Relaxed structures from a DFT study of these cases:
- atomic Cl on the Si-terminated tetragonal WSi2(112) surface; 1.2 Cl atoms/nm²
- subsurface interstitial Cl under the Si-terminated tetragonal WSi2(112) surface; 1.2 Cl atoms/nm²
- inward diffusion of Cl at the Si-terminated tetragonal WSi2(112) surface; 1.2 Cl atoms/nm²
- outward diffusion of Cl at the Si-terminated tetragonal WSi2(112) surface; 1.2 Cl atoms/nm²
- the transition state for diffusion of Cl into the Si-terminated tetragonal WSi2(112) surface; 1.2 Cl atoms/nm²

They can include metastable forms, forms that only their symmetry keeps from distorting, and reference structures, such as a clean host or a free molecule. Many lattices were held, and may come from another functional. Learned potentials proposed many of the starting structures, and made any amorphous part.

A slab (1 Cl, 48 Si and 20 W atoms), relaxed in rev-vdW-DF2 with the first 20 atoms held:
69
Lattice="9.1245 0 0 -4.5622 9.0855 0 0 0 24" pbc="T T F"
Si 2.281 3.577 5.5
Si 6.843 3.577 5.5
Si -2.281 8.12 5.5
Si 2.281 8.12 5.5
Si 0 2.423 6.17
Si 4.562 2.423 6.17
Si 0 6.966 6.17
Si 4.562 6.966 6.17
W 2.281 1.302 6.821
W 6.843 1.302 6.821
W -2.281 5.844 6.821
W 2.281 5.844 6.821
Si 0 0.18 7.473
Si 4.562 0.18 7.473
Si 0 4.723 7.473
Si 4.562 4.723 7.473
Si 2.281 3.569 8.143
Si 6.843 3.569 8.143
Si -2.281 8.111 8.143
Si 2.281 8.111 8.143
W 0 2.439 8.812
W 4.562 2.439 8.812
W 0 6.98 8.812
W 4.562 6.98 8.812
Si 2.281 1.302 9.418
Si 6.843 1.303 9.419
Si -2.282 5.845 9.42
Si 2.281 5.844 9.418
Si 0.001 0.158 10.113
Si 4.564 0.158 10.112
Si 0.002 4.699 10.11
Si 4.563 4.699 10.111
W 2.281 3.57 10.763
W 6.844 3.572 10.761
W -2.281 8.112 10.76
W 2.28 8.112 10.755
Si 0.002 2.447 11.464
Si 4.563 2.448 11.465
Si -0.001 6.987 11.461
Si 4.566 6.99 11.464
Si 2.283 1.293 12.101
Si 6.844 1.297 12.101
Si -2.28 5.839 12.105
Si 2.284 5.841 12.097
W -0.005 0.161 12.729
W 4.571 0.16 12.731
W 0 4.702 12.74
W 4.562 4.703 12.739
Si 6.852 3.55 13.335
Si 2.285 3.552 13.334
Si -2.28 8.093 13.347
Si 2.287 8.098 13.341
Si -0.005 7.013 14.246
Si -0.002 2.46 14.272
Si 4.54 2.463 14.262
Si 4.558 7.016 14.252
W 2.281 1.271 14.645
W 6.848 1.264 14.672
W -2.276 5.81 14.67
W 2.286 5.816 14.652
Si -0.015 0.187 15.357
Si 4.534 0.193 15.357
Si -0.015 4.742 15.356
Si 4.512 4.745 15.363
Si 6.613 3.481 15.815
Si -2.391 8.045 15.843
Si 2.143 8.012 15.844
Si 2.062 3.468 15.948
Cl 2.138 3.501 18.048

A slab (1 Cl, 48 Si and 20 W atoms), relaxed in rev-vdW-DF2 with the first 20 atoms held:
69
Lattice="9.1245 0 0 -4.5622 9.0855 0 0 0 24" pbc="T T F"
Si 2.281 3.577 5.5
Si 6.843 3.577 5.5
Si -2.281 8.12 5.5
Si 2.281 8.12 5.5
Si 0 2.423 6.17
Si 4.562 2.423 6.17
Si 0 6.966 6.17
Si 4.562 6.966 6.17
W 2.281 1.302 6.821
W 6.843 1.302 6.821
W -2.281 5.844 6.821
W 2.281 5.844 6.821
Si 0 0.18 7.473
Si 4.562 0.18 7.473
Si 0 4.723 7.473
Si 4.562 4.723 7.473
Si 2.281 3.569 8.143
Si 6.843 3.569 8.143
Si -2.281 8.111 8.143
Si 2.281 8.111 8.143
W -0.003 2.439 8.816
W 4.564 2.437 8.817
W 0 6.981 8.823
W 4.562 6.983 8.816
Si 2.28 1.301 9.42
Si 6.843 1.305 9.422
Si -2.279 5.84 9.427
Si 2.283 5.842 9.415
Si 0.004 0.164 10.129
Si 4.562 0.159 10.107
Si 0.003 4.692 10.118
Si 4.567 4.686 10.097
W 2.271 3.576 10.758
W 6.86 3.569 10.778
W -2.283 8.111 10.78
W 2.286 8.121 10.774
Si -0.003 6.977 11.419
Si 4.575 6.963 11.394
Si -0.001 2.435 11.458
Si 4.56 2.449 11.466
Si 2.258 1.294 12.091
Si 6.842 1.303 12.108
Si 2.323 5.845 12.081
Si -2.308 5.848 12.151
W 4.542 0.15 12.731
W 4.576 4.636 12.704
W -0.015 0.168 12.752
W 0.02 4.715 12.766
Si 2.177 8.138 13.345
Si 2.298 3.549 13.368
Si 6.849 3.555 13.387
Si -2.229 8.108 13.42
Si 0.03 6.964 14.058
Si 0.013 2.474 14.163
Si 4.58 2.486 14.23
Cl 4.385 7.25 14.345
W 2.281 1.296 14.645
W 2.371 5.817 14.594
W 6.846 1.22 14.702
W -2.201 5.784 14.713
Si 4.484 0.274 15.343
Si 0.047 4.702 15.445
Si 4.626 4.675 15.369
Si 0.031 0.45 15.552
Si 6.866 3.445 15.914
Si 2.424 3.496 15.905
Si 1.882 7.923 16.03
Si -2.53 8.039 16.076
Si -0.408 7.012 16.631

A slab (1 Cl, 48 Si and 20 W atoms), relaxed in rev-vdW-DF2 with the first 20 atoms held:
69
Lattice="9.1245 0 0 -4.5622 9.0855 0 0 0 24" pbc="T T F"
Si 2.281 3.577 5.5
Si 6.843 3.577 5.5
Si -2.281 8.12 5.5
Si 2.281 8.12 5.5
Si 0 2.423 6.17
Si 4.562 2.423 6.17
Si 0 6.966 6.17
Si 4.562 6.966 6.17
W 2.281 1.302 6.821
W 6.843 1.302 6.821
W -2.281 5.844 6.821
W 2.281 5.844 6.821
Si 0 0.18 7.473
Si 4.562 0.18 7.473
Si 0 4.723 7.473
Si 4.562 4.723 7.473
Si 2.281 3.569 8.143
Si 6.843 3.569 8.143
Si -2.281 8.111 8.143
Si 2.281 8.111 8.143
W 0 2.44 8.816
W 4.562 2.439 8.823
W -0.003 6.982 8.816
W 4.564 6.98 8.817
Si 2.283 1.297 9.427
Si 6.845 1.299 9.415
Si -2.282 5.848 9.422
Si 2.28 5.843 9.42
Si 0.005 0.143 10.098
Si 4.566 0.15 10.118
Si 0.005 4.707 10.129
Si 4.562 4.702 10.107
W 2.279 3.568 10.78
W 6.848 3.578 10.773
W -2.265 8.111 10.778
W 2.271 8.118 10.757
Si 0.013 2.421 11.395
Si 4.56 2.435 11.419
Si -0.001 6.978 11.458
Si 4.56 6.992 11.465
Si 6.885 1.303 12.08
Si -2.282 5.846 12.109
Si 2.258 5.837 12.091
Si 2.255 1.305 12.151
W 0.013 0.094 12.704
W 4.542 4.693 12.73
W 4.583 0.171 12.765
W -0.015 4.71 12.751
Si 6.74 3.594 13.344
Si 2.334 3.565 13.42
Si -2.275 8.097 13.387
Si 2.298 8.091 13.368
Si 4.593 2.422 14.059
Si 0.014 7.017 14.165
Si 4.58 7.028 14.23
Cl -0.177 2.706 14.346
W 6.932 1.274 14.594
W 2.28 5.839 14.645
W 2.361 1.243 14.714
W -2.278 5.762 14.703
Si 4.484 4.817 15.343
Si 0.064 0.131 15.37
Si 4.608 0.16 15.442
Si 0.032 4.991 15.551
Si -2.253 7.988 15.914
Si 2.423 8.039 15.905
Si 6.439 3.379 16.025
Si 2.026 3.496 16.085
Si 4.147 2.473 16.635

A slab (1 Cl, 48 Si and 20 W atoms), relaxed in rev-vdW-DF2 with the first 20 atoms held:
69
Lattice="9.1245 0 0 -4.5622 9.0855 0 0 0 24" pbc="T T F"
Si 2.281 3.577 5.5
Si 6.843 3.577 5.5
Si -2.281 8.12 5.5
Si 2.281 8.12 5.5
Si 0 2.423 6.17
Si 4.562 2.423 6.17
Si 0 6.966 6.17
Si 4.562 6.966 6.17
W 2.281 1.302 6.821
W 6.843 1.302 6.821
W -2.281 5.844 6.821
W 2.281 5.844 6.821
Si 0 0.18 7.473
Si 4.562 0.18 7.473
Si 0 4.723 7.473
Si 4.562 4.723 7.473
Si 2.281 3.569 8.143
Si 6.843 3.569 8.143
Si -2.281 8.111 8.143
Si 2.281 8.111 8.143
W -0.002 2.437 8.818
W 4.565 2.435 8.815
W -0.001 6.987 8.814
W 4.564 6.983 8.811
Si 2.281 1.297 9.424
Si 6.841 1.295 9.417
Si -2.28 5.846 9.418
Si 2.278 5.843 9.419
Si 0.004 0.158 10.103
Si 4.564 0.155 10.147
Si 0 4.7 10.105
Si 4.558 4.694 10.105
W 2.284 3.572 10.768
W 6.841 3.575 10.768
W -2.274 8.114 10.798
W 2.276 8.108 10.773
Si 0.003 2.444 11.45
Si 4.56 2.423 11.42
Si 4.566 6.986 11.408
Si -0.002 6.978 11.455
Si 2.278 1.3 12.116
Si 6.853 1.306 12.101
Si -2.28 5.832 12.085
Si 2.264 5.829 12.105
W 0.003 0.163 12.708
W 0.005 4.703 12.725
W 4.541 4.696 12.732
W 4.562 0.15 12.763
Si 2.37 8.101 13.321
Si 2.287 3.557 13.395
Si 6.82 3.567 13.379
Si -2.278 8.128 13.472
Si 4.604 7.003 13.987
Si 4.544 2.345 14.056
Si -0.146 6.937 14.142
Si 0.002 2.462 14.2
W -2.348 5.744 14.638
W 2.229 1.299 14.734
W 6.863 1.319 14.665
W 2.33 5.829 14.703
Si -0.028 4.769 15.332
Si -0.057 0.209 15.393
Si 4.563 4.64 15.352
Si 1.407 8.214 15.495
Si 2.118 3.534 15.934
Si 6.99 3.525 15.918
Si 4.371 6.917 16.33
Si 4.578 2.406 16.468
Cl -1.54 8.911 16.53

A slab (1 Cl, 48 Si and 20 W atoms), relaxed in rev-vdW-DF2 with the first 20 atoms held:
69
Lattice="9.1245 0 0 -4.5622 9.0855 0 0 0 24" pbc="T T F"
Si 2.281 3.577 5.5
Si 6.843 3.577 5.5
Si -2.281 8.12 5.5
Si 2.281 8.12 5.5
Si 0 2.423 6.17
Si 4.562 2.423 6.17
Si 0 6.966 6.17
Si 4.562 6.966 6.17
W 2.281 1.302 6.821
W 6.843 1.302 6.821
W -2.281 5.844 6.821
W 2.281 5.844 6.821
Si 0 0.18 7.473
Si 4.562 0.18 7.473
Si 0 4.723 7.473
Si 4.562 4.723 7.473
Si 2.281 3.569 8.143
Si 6.843 3.569 8.143
Si -2.281 8.111 8.143
Si 2.281 8.111 8.143
W 0 2.441 8.839
W 4.562 2.436 8.845
W 0 6.955 8.786
W 4.563 7.002 8.833
Si 2.285 1.295 9.445
Si 6.838 1.295 9.443
Si -2.271 5.848 9.423
Si 2.271 5.847 9.424
Si 4.564 0.062 10.024
Si 0 0.163 10.132
Si 0.001 4.724 10.123
Si 4.564 4.813 10.084
W 2.258 3.583 10.784
W 6.869 3.585 10.781
W -2.294 8.101 10.773
W 2.294 8.099 10.771
Si 4.564 2.783 11.32
Si 0 7.037 11.445
Si 0.002 2.458 11.461
Si 4.563 7.004 11.523
Si 2.126 1.308 12.128
Si 7.003 1.313 12.123
Si -2.285 5.853 12.121
Si 2.287 5.852 12.12
Cl 4.562 0.971 12.422
W -0.001 0.14 12.818
W 0.001 4.728 12.754
W 4.564 4.739 12.787
Si 2.346 3.539 13.42
Si 6.786 3.549 13.42
Si -2.248 8.122 13.409
Si 2.253 8.122 13.407
Si -0.003 6.775 14.221
Si 0.006 2.521 14.28
Si 4.564 7.056 14.289
W 4.584 0.066 14.709
W 2.208 1.307 14.738
W 6.927 1.33 14.726
Si 4.567 2.649 14.682
W -2.309 5.798 14.7
W 2.311 5.795 14.691
Si 0.002 4.749 15.432
Si -0.007 0.201 15.473
Si 4.561 4.843 15.472
Si 2.147 3.535 15.951
Si 6.973 3.542 15.96
Si 2.088 7.991 16.049
Si -1.964 7.977 16.052
Si 0.076 8.791 17.187

A slab (1 Cl, 48 Si and 20 W atoms), relaxed in rev-vdW-DF2 with the first 20 atoms held:
69
Lattice="9.1245 0 0 -4.5622 9.0855 0 0 0 24" pbc="T T F"
Si 2.281 3.577 5.5
Si 6.843 3.577 5.5
Si -2.281 8.12 5.5
Si 2.281 8.12 5.5
Si 0 2.423 6.17
Si 4.562 2.423 6.17
Si 0 6.966 6.17
Si 4.562 6.966 6.17
W 2.281 1.302 6.821
W 6.843 1.302 6.821
W -2.281 5.844 6.821
W 2.281 5.844 6.821
Si 0 0.18 7.473
Si 4.562 0.18 7.473
Si 0 4.723 7.473
Si 4.562 4.723 7.473
Si 2.281 3.569 8.143
Si 6.843 3.569 8.143
Si -2.281 8.111 8.143
Si 2.281 8.111 8.143
W 4.532 2.441 8.841
W 4.564 7.007 8.834
W 0.004 2.438 8.866
W 0.016 6.971 8.859
Si -2.349 5.87 9.342
Si 6.846 1.24 9.418
Si 2.284 1.307 9.465
Si 2.379 5.899 9.46
Si 0.328 4.697 9.816
Si 4.558 0.162 10.147
Si 0.033 0.174 10.17
Si 4.565 4.689 10.16
W 6.684 3.349 10.703
W -2.266 8.118 10.829
W 2.325 8.12 10.804
W 2.289 3.577 10.881
Si 4.487 6.998 11.448
Cl -1.082 4.928 11.506
Si 0.023 2.417 11.598
Si 4.564 2.402 11.56
Si 0.144 7.146 11.578
Si 2.317 1.28 12.193
Si 6.902 1.279 12.191
Si 2.323 5.817 12.195
Si -2.637 6.221 12.429
W 0.066 0.133 12.825
W 4.612 0.183 12.849
W 4.618 4.657 12.816
W 0.277 4.653 13.256
Si 2.42 3.488 13.535
Si 6.914 3.504 13.485
Si 2.355 8.08 13.461
Si -2.143 8.199 13.566
Si 0.128 2.388 14.37
Si 4.679 2.446 14.387
Si 0.072 7.017 14.4
Si 4.637 7.018 14.438
W 2.383 1.245 14.826
W 6.93 1.231 14.772
W -2.186 5.801 14.811
W 2.39 5.806 14.798
Si 0.063 0.156 15.48
Si 4.646 0.175 15.489
Si 4.709 4.724 15.488
Si 0.143 4.821 15.828
Si 7.308 3.417 15.965
Si 2.189 8.001 16.002
Si 2.653 3.451 16.058
Si -2.341 8.008 16.075

A slab (1 Cl, 48 Si and 20 W atoms), relaxed in rev-vdW-DF2 with the first 20 atoms held:
69
Lattice="9.1245 0 0 -4.5622 9.0855 0 0 0 24" pbc="T T F"
Si 2.281 3.577 5.5
Si 6.843 3.577 5.5
Si -2.281 8.12 5.5
Si 2.281 8.12 5.5
Si 0 2.423 6.17
Si 4.562 2.423 6.17
Si 0 6.966 6.17
Si 4.562 6.966 6.17
W 2.281 1.302 6.821
W 6.843 1.302 6.821
W -2.281 5.844 6.821
W 2.281 5.844 6.821
Si 0 0.18 7.473
Si 4.562 0.18 7.473
Si 0 4.723 7.473
Si 4.562 4.723 7.473
Si 2.281 3.569 8.143
Si 6.843 3.569 8.143
Si -2.281 8.111 8.143
Si 2.281 8.111 8.143
W 0.004 2.444 8.813
W 4.558 2.442 8.825
W -0.007 6.98 8.823
W 4.568 6.983 8.823
Si 2.282 1.297 9.418
Si 6.842 1.299 9.401
Si -2.282 5.848 9.422
Si 2.28 5.837 9.407
Si 0.011 0.163 10.09
Si 4.562 0.155 10.108
Si -0.001 4.702 10.117
Si 4.567 4.703 10.117
W 2.277 8.112 10.719
W 2.288 3.57 10.775
W 6.84 3.571 10.771
W -2.271 8.118 10.774
Si 4.559 2.436 11.465
Si 0.016 2.461 11.466
Si 0.001 6.994 11.47
Si 4.536 7.004 11.47
Si 6.89 1.303 12
Si 2.263 1.288 12.104
Si -2.284 5.834 12.11
Si 2.272 5.786 12.059
W 0.042 0.165 12.714
W 4.586 0.15 12.816
W -0.011 4.719 12.763
W 4.559 4.698 12.752
Si 6.849 3.529 13.373
Si 2.269 3.553 13.389
Si -2.261 8.071 13.377
Cl 2.146 8.073 13.548
Si 4.533 2.446 14.197
Si -0.033 2.453 14.242
Si 4.606 6.953 14.179
Si -0.087 6.942 14.451
W 6.864 1.214 14.553
W 2.25 1.249 14.666
W -2.325 5.774 14.693
W 2.278 5.796 14.689
Si 0.002 0.181 15.363
Si -0.079 4.678 15.415
Si 4.511 4.723 15.372
Si 4.409 0.171 15.526
Si 2.063 3.488 15.901
Si -2.401 7.978 15.928
Si 6.375 3.245 16.006
Si 2.68 8.06 16.256
Si 5.997 0.894 17.117

A slab (1 Cl, 48 Si and 20 W atoms), relaxed in rev-vdW-DF2 with the first 20 atoms held:
69
Lattice="9.1245 0 0 -4.5622 9.0855 0 0 0 24" pbc="T T F"
Si 2.281 3.577 5.5
Si 6.843 3.577 5.5
Si -2.281 8.12 5.5
Si 2.281 8.12 5.5
Si 0 2.423 6.17
Si 4.562 2.423 6.17
Si 0 6.966 6.17
Si 4.562 6.966 6.17
W 2.281 1.302 6.821
W 6.843 1.302 6.821
W -2.281 5.844 6.821
W 2.281 5.844 6.821
Si 0 0.18 7.473
Si 4.562 0.18 7.473
Si 0 4.723 7.473
Si 4.562 4.723 7.473
Si 2.281 3.569 8.143
Si 6.843 3.569 8.143
Si -2.281 8.111 8.143
Si 2.281 8.111 8.143
W -0.006 2.446 8.82
W 4.568 2.445 8.823
W 0.007 6.979 8.824
W 4.554 6.98 8.826
Si 2.281 1.3 9.401
Si 6.842 1.295 9.416
Si -2.282 5.837 9.401
Si 2.281 5.848 9.422
Si -0.001 0.164 10.104
Si 4.564 0.161 10.105
Si 0.005 4.699 10.121
Si 4.558 4.7 10.122
W -2.278 8.117 10.711
W 2.28 3.571 10.774
W 6.838 3.563 10.779
W 2.28 8.117 10.774
Si -0.01 6.997 11.448
Si -0.004 2.449 11.466
Si 4.562 2.441 11.467
Si 4.586 7.007 11.456
Si 2.266 1.316 12.049
Si -2.277 5.788 12.022
Si 6.851 1.281 12.11
Si 2.288 5.836 12.095
W -0.023 0.174 12.748
W 4.556 0.146 12.766
W 0.007 4.718 12.796
W 4.565 4.71 12.795
Si 2.286 3.53 13.375
Si 6.848 3.516 13.369
Si 2.28 8.087 13.37
Cl -2.222 8.086 13.584
Si -0.018 2.447 14.242
Si 4.563 2.452 14.238
Si 0.104 6.958 14.182
Si 4.49 6.977 14.161
W 2.289 1.276 14.6
W -2.273 5.772 14.589
W 6.848 1.183 14.698
W 2.295 5.776 14.67
Si 0.091 0.141 15.431
Si 4.492 0.154 15.445
Si -0.034 4.715 15.473
Si 4.574 4.732 15.482
Si 2.118 3.434 15.919
Si 6.683 3.419 15.88
Si 2.307 7.995 15.917
Si -0.938 7.021 16.548
Si 5.555 7.022 16.539

A slab (1 Cl, 48 Si and 20 W atoms), relaxed in rev-vdW-DF2 with the first 20 atoms held:
69
Lattice="9.1245 0 0 -4.5622 9.0855 0 0 0 24" pbc="T T F"
Si 2.281 3.577 5.5
Si 6.843 3.577 5.5
Si -2.281 8.12 5.5
Si 2.281 8.12 5.5
Si 0 2.423 6.17
Si 4.562 2.423 6.17
Si 0 6.966 6.17
Si 4.562 6.966 6.17
W 2.281 1.302 6.821
W 6.843 1.302 6.821
W -2.281 5.844 6.821
W 2.281 5.844 6.821
Si 0 0.18 7.473
Si 4.562 0.18 7.473
Si 0 4.723 7.473
Si 4.562 4.723 7.473
Si 2.281 3.569 8.143
Si 6.843 3.569 8.143
Si -2.281 8.111 8.143
Si 2.281 8.111 8.143
W 4.554 2.448 8.831
W -0.005 2.425 8.859
W 0.028 6.991 8.86
W 4.556 6.98 8.854
Si 2.326 1.306 9.384
Si -2.285 5.814 9.434
Si 6.767 1.344 9.453
Si 2.279 5.855 9.454
Si 8.869 0.15 9.834
Si 0.007 4.725 10.126
Si 4.542 4.698 10.14
Si 4.565 0.147 10.162
W 2.284 3.571 10.805
W 6.806 3.576 10.797
W -2.192 7.952 10.758
W 2.306 8.125 10.911
Si 4.652 2.434 11.432
Si -0.104 2.64 11.491
Si 4.524 6.898 11.502
Si -0.023 6.966 11.546
Cl 0.928 0.352 11.713
Si 6.873 1.281 12.219
Si -2.318 5.808 12.18
Si 2.225 5.807 12.184
Si 2.597 1.634 12.341
W 4.536 0.176 12.778
W -0.044 4.706 12.806
W 4.509 4.657 12.782
W 8.761 0.06 13.539
Si 6.771 3.549 13.474
Si 2.177 3.635 13.546
Si -2.035 7.967 13.472
Si 1.986 7.971 13.504
Si 4.474 6.761 14.127
Si -0.067 2.509 14.231
Si 4.48 2.472 14.354
W 2.195 1.275 14.769
W 6.715 1.309 14.83
W -2.359 5.764 14.769
W 2.189 5.775 14.81
Si -0.077 7.053 14.876
Si -0.073 4.665 15.438
Si 4.456 0.273 15.537
Si 4.507 4.658 15.456
Si -3.169 8.052 15.661
Si 2.9 8.054 15.847
Si 6.874 3.51 16.04
Si 2.353 3.475 16.095
Si -0.082 0.818 16.21

A slab (1 Cl, 48 Si and 20 W atoms), relaxed in rev-vdW-DF2 with the first 20 atoms held:
69
Lattice="9.1245 0 0 -4.5622 9.0855 0 0 0 24" pbc="T T F"
Si 2.281 3.577 5.5
Si 6.843 3.577 5.5
Si -2.281 8.12 5.5
Si 2.281 8.12 5.5
Si 0 2.423 6.17
Si 4.562 2.423 6.17
Si 0 6.966 6.17
Si 4.562 6.966 6.17
W 2.281 1.302 6.821
W 6.843 1.302 6.821
W -2.281 5.844 6.821
W 2.281 5.844 6.821
Si 0 0.18 7.473
Si 4.562 0.18 7.473
Si 0 4.723 7.473
Si 4.562 4.723 7.473
Si 2.281 3.569 8.143
Si 6.843 3.569 8.143
Si -2.281 8.111 8.143
Si 2.281 8.111 8.143
W -0.001 2.434 8.841
W 4.564 2.443 8.832
W -0.001 7.001 8.834
W 4.562 6.959 8.788
Si 2.279 1.296 9.438
Si 6.846 1.297 9.443
Si -2.293 5.846 9.429
Si 2.292 5.846 9.419
Si 0 0.076 10.04
Si 4.562 0.169 10.132
Si 4.565 4.723 10.127
Si 0 4.798 10.09
W 2.302 3.579 10.773
W 6.828 3.57 10.792
W -2.278 8.105 10.773
W 2.275 8.104 10.781
Si 0.001 2.736 11.324
Si 4.561 7.055 11.445
Si 4.576 2.463 11.462
Si -0.013 6.995 11.505
Si 2.439 1.317 12.107
Si 2.273 5.834 12.109
Si -2.291 5.861 12.132
Si 6.719 1.288 12.153
Cl 0.037 0.991 12.539
W 4.544 0.145 12.778
W -0.009 4.748 12.76
W 4.565 4.742 12.75
Si 2.218 8.123 13.347
Si 2.21 3.543 13.399
Si 6.963 3.531 13.423
Si -2.291 8.147 13.391
Si 4.646 2.549 14.245
Si 4.467 6.803 14.198
Si -0.014 7.047 14.245
W 6.822 1.247 14.737
W 2.193 5.782 14.684
W -2.287 5.855 14.723
W 2.497 1.398 14.757
Si 0.014 2.49 14.827
W -4.039 8.983 15.119
Si 4.63 0.225 15.449
Si -0.041 4.782 15.406
Si 4.582 4.758 15.413
Si 2.801 8.008 15.724
Si 6.721 3.509 15.936
Si 2.47 3.593 15.921
Si -1.804 7.849 16.275
Si 1.411 0.329 17.368
